Relaxed structures: In0.8125Ga0.1875As0.1875Sb0.8125/In0.25Al0.375Ga0.375Sb on In0.25Al0.375Ga0.375Sb(110)

Each layer is strained to the substrate's lattice, and an alloy is one quasirandom cell.

Bulk In0.8125Ga0.1875As0.1875Sb0.8125, strained in its (110) plane (In0.8125Ga0.1875As0.1875Sb0.8125), relaxed in r2SCAN+rVV10:
{"group": "Pm", "cell": {"a": 9.139, "b": 8.816, "c": 12.468, "beta": 90.0}, "sites": [["As", "1a", 0.6236, 0, 0.8738], ["As", "1b", 0.6126, 0.5, 0.8803], ["As", "1b", 0.613, 0.5, 0.3838], ["Ga", "1a", 0.3772, 0, 0.4999], ["Ga", "1b", 0.387, 0.5, 0.4951], ["Ga", "1b", 0.3871, 0.5, 0.9919], ["In", "1a", 0.3868, 0, 0.9933], ["In", "1a", 0.8617, 0, 0.9947], ["In", "1a", 0.8744, 0, 0.5003], ["In", "1b", 0.8625, 0.5, 0.494], ["In", "1b", 0.8634, 0.5, 0.9922], ["In", "2c", 0.1312, 0.2531, 0.2457], ["In", "2c", 0.1313, 0.2546, 0.7443], ["In", "2c", 0.6182, 0.2522, 0.759], ["In", "2c", 0.6189, 0.2628, 0.257], ["Sb", "1a", 0.1251, 0, 0.8752], ["Sb", "1a", 0.1371, 0, 0.38], ["Sb", "1a", 0.6142, 0, 0.3807], ["Sb", "1b", 0.1355, 0.5, 0.3839], ["Sb", "1b", 0.1369, 0.5, 0.8825], ["Sb", "2c", 0.3809, 0.2515, 0.6155], ["Sb", "2c", 0.3813, 0.262, 0.1172], ["Sb", "2c", 0.8695, 0.2537, 0.6313], ["Sb", "2c", 0.8696, 0.2519, 0.1292]]}

Bulk In0.25Al0.375Ga0.375Sb, strained in its (110) plane (6 Al, 6 Ga, 4 In and 16 Sb atoms), relaxed in r2SCAN+rVV10:
32
Lattice="8.8162 0 0 0 12.468 0 0 0 8.8119" pbc="T T T"
Sb 2.296 4.692 1.019
Sb 6.522 4.607 1.112
Ga 4.432 6.257 1.094
In 8.794 6.254 1.094
Sb 6.522 10.821 1.092
Sb 2.298 10.851 1.112
Al 4.426 12.437 1.09
In 8.802 12.447 1.087
Sb 4.496 1.447 3.304
In 2.245 3.103 3.315
Ga 6.556 3.104 3.318
Sb 4.411 7.773 3.317
Sb 0.001 7.949 3.304
Ga 2.25 9.364 3.321
Ga 6.569 9.362 3.321
Sb 8.718 1.573 3.385
Sb 6.51 4.626 5.5
Ga 4.431 6.261 5.516
In 8.793 6.256 5.515
Sb 2.215 10.926 5.496
Sb 6.598 10.895 5.52
Al 4.422 12.438 5.518
Al 8.797 12.448 5.519
Sb 2.305 4.711 5.59
Sb 0.003 1.637 7.626
Sb 4.409 1.509 7.71
Al 2.254 3.103 7.698
Al 6.566 3.097 7.7
Sb 4.432 7.783 7.699
Sb 8.801 7.962 7.711
Al 2.25 9.369 7.694
Ga 6.568 9.361 7.695

A superlattice of the two layers (12 Al, 6 As, 18 Ga, 34 In and 58 Sb atoms), relaxed in r2SCAN:
128
Lattice="8.8162 0 0 0 12.468 0 0 0 35.9013" pbc="T T T"
Sb 2.173 4.526 1.099
Sb 6.641 4.525 1.062
In 4.408 6.182 1.129
Sb 2.192 10.833 1.117
Sb 6.623 10.838 1.122
In 4.406 0.047 1.273
In 0.001 0.086 1.253
In 8.813 6.26 1.281
As 4.408 1.555 3.436
In 2.184 2.989 3.446
In 6.631 2.992 3.423
In 2.091 9.224 3.417
In 6.725 9.223 3.416
As 8.815 1.468 3.537
As -0.001 7.631 3.544
Sb 4.409 7.671 3.505
In 4.409 0.042 5.582
Ga 8.815 0.06 5.58
Sb 2.191 4.759 5.632
Sb 6.626 4.755 5.622
Ga -0.001 6.261 5.604
Sb 2.098 10.959 5.606
Sb 6.718 10.959 5.604
Ga 4.409 6.201 5.683
Sb 0 1.423 7.865
In 2.167 3.145 7.908
In 6.65 3.146 7.909
Sb -0.001 7.651 7.884
Sb 4.409 7.694 7.878
In 2.178 9.371 7.909
In 6.638 9.371 7.905
Sb 4.409 1.51 7.974
Sb 2.175 4.562 10.299
Sb 6.643 4.556 10.31
In 4.411 6.201 10.286
Sb 2.189 10.812 10.313
Sb 6.628 10.813 10.306
In 4.409 0.024 10.381
In 0 0.05 10.358
In 8.815 6.269 10.359
As 0.003 1.453 12.638
As 4.409 1.533 12.553
In 2.189 2.965 12.593
In 6.63 2.966 12.616
As 0 7.646 12.624
In 2.095 9.232 12.623
In 6.724 9.234 12.613
Sb 4.41 7.684 12.681
In 4.405 0.049 14.715
Ga 0.005 0.088 14.709
Ga 0.001 6.243 14.666
Sb 2.193 4.733 14.775
Sb 6.626 4.732 14.81
Ga 4.409 6.173 14.837
Sb 2.099 10.967 14.812
Sb 6.72 10.983 14.788
Sb 8.815 7.687 16.895
Sb -0.001 1.498 16.97
Sb 4.41 1.472 17.146
In 2.21 3.177 17.102
In 6.608 3.18 17.15
Sb 4.419 7.623 17.076
In 2.218 9.35 17.109
In 6.604 9.352 17.063
In 8.793 6.305 19.33
In 8.796 12.458 19.346
Sb 2.293 4.77 19.393
Ga 4.432 6.301 19.4
Sb 6.52 10.849 19.434
Al 4.43 12.461 19.362
Sb 6.525 4.687 19.518
Sb 2.296 10.894 19.463
Sb 0.001 8.012 21.549
Sb 4.495 1.468 21.588
Sb 8.716 1.605 21.647
In 2.248 3.123 21.638
Sb 4.411 7.829 21.617
Ga 6.55 3.127 21.66
Ga 2.254 9.414 21.656
Ga 6.566 9.411 21.659
Al 4.421 0.01 23.817
Al 8.798 0.028 23.803
Sb 6.511 4.665 23.821
Ga 4.431 6.299 23.808
In 8.794 6.298 23.766
Sb 6.601 10.946 23.841
Sb 2.211 10.974 23.819
Sb 2.304 4.749 23.899
Sb 0.003 1.677 25.92
Sb 4.408 1.553 26.008
Al 2.251 3.144 26.007
Al 6.569 3.134 26.009
Sb 4.431 7.826 25.99
Sb 8.801 7.987 25.995
Al 2.244 9.405 25.999
Ga 6.574 9.4 26.002
Sb 2.296 4.726 28.141
Al 4.424 0.008 28.199
In 8.803 0.024 28.203
Sb 6.522 4.644 28.222
Ga 4.431 6.293 28.19
In 8.795 6.292 28.215
Sb 2.296 10.892 28.219
Sb 6.524 10.864 28.205
Sb 4.495 1.476 30.421
In 2.249 3.145 30.445
Ga 6.553 3.138 30.42
Sb 4.41 7.807 30.405
Sb 0.002 7.98 30.444
Ga 2.25 9.398 30.416
Ga 6.569 9.392 30.423
Sb 8.72 1.615 30.511
Sb 6.513 4.673 32.585
Ga 4.433 6.313 32.613
Sb 6.603 10.919 32.616
Sb 2.209 10.959 32.58
Al 4.424 12.462 32.638
Al 8.796 12.46 32.627
Sb 2.303 4.764 32.716
In 8.791 6.302 32.684
Al 6.602 3.098 34.734
Sb 0.002 1.607 34.756
Sb 4.408 1.58 34.787
Al 2.216 3.103 34.778
Sb 4.422 7.882 34.761
Al 2.217 9.418 34.77
Ga 6.596 9.415 34.802
Sb 8.803 7.961 34.935
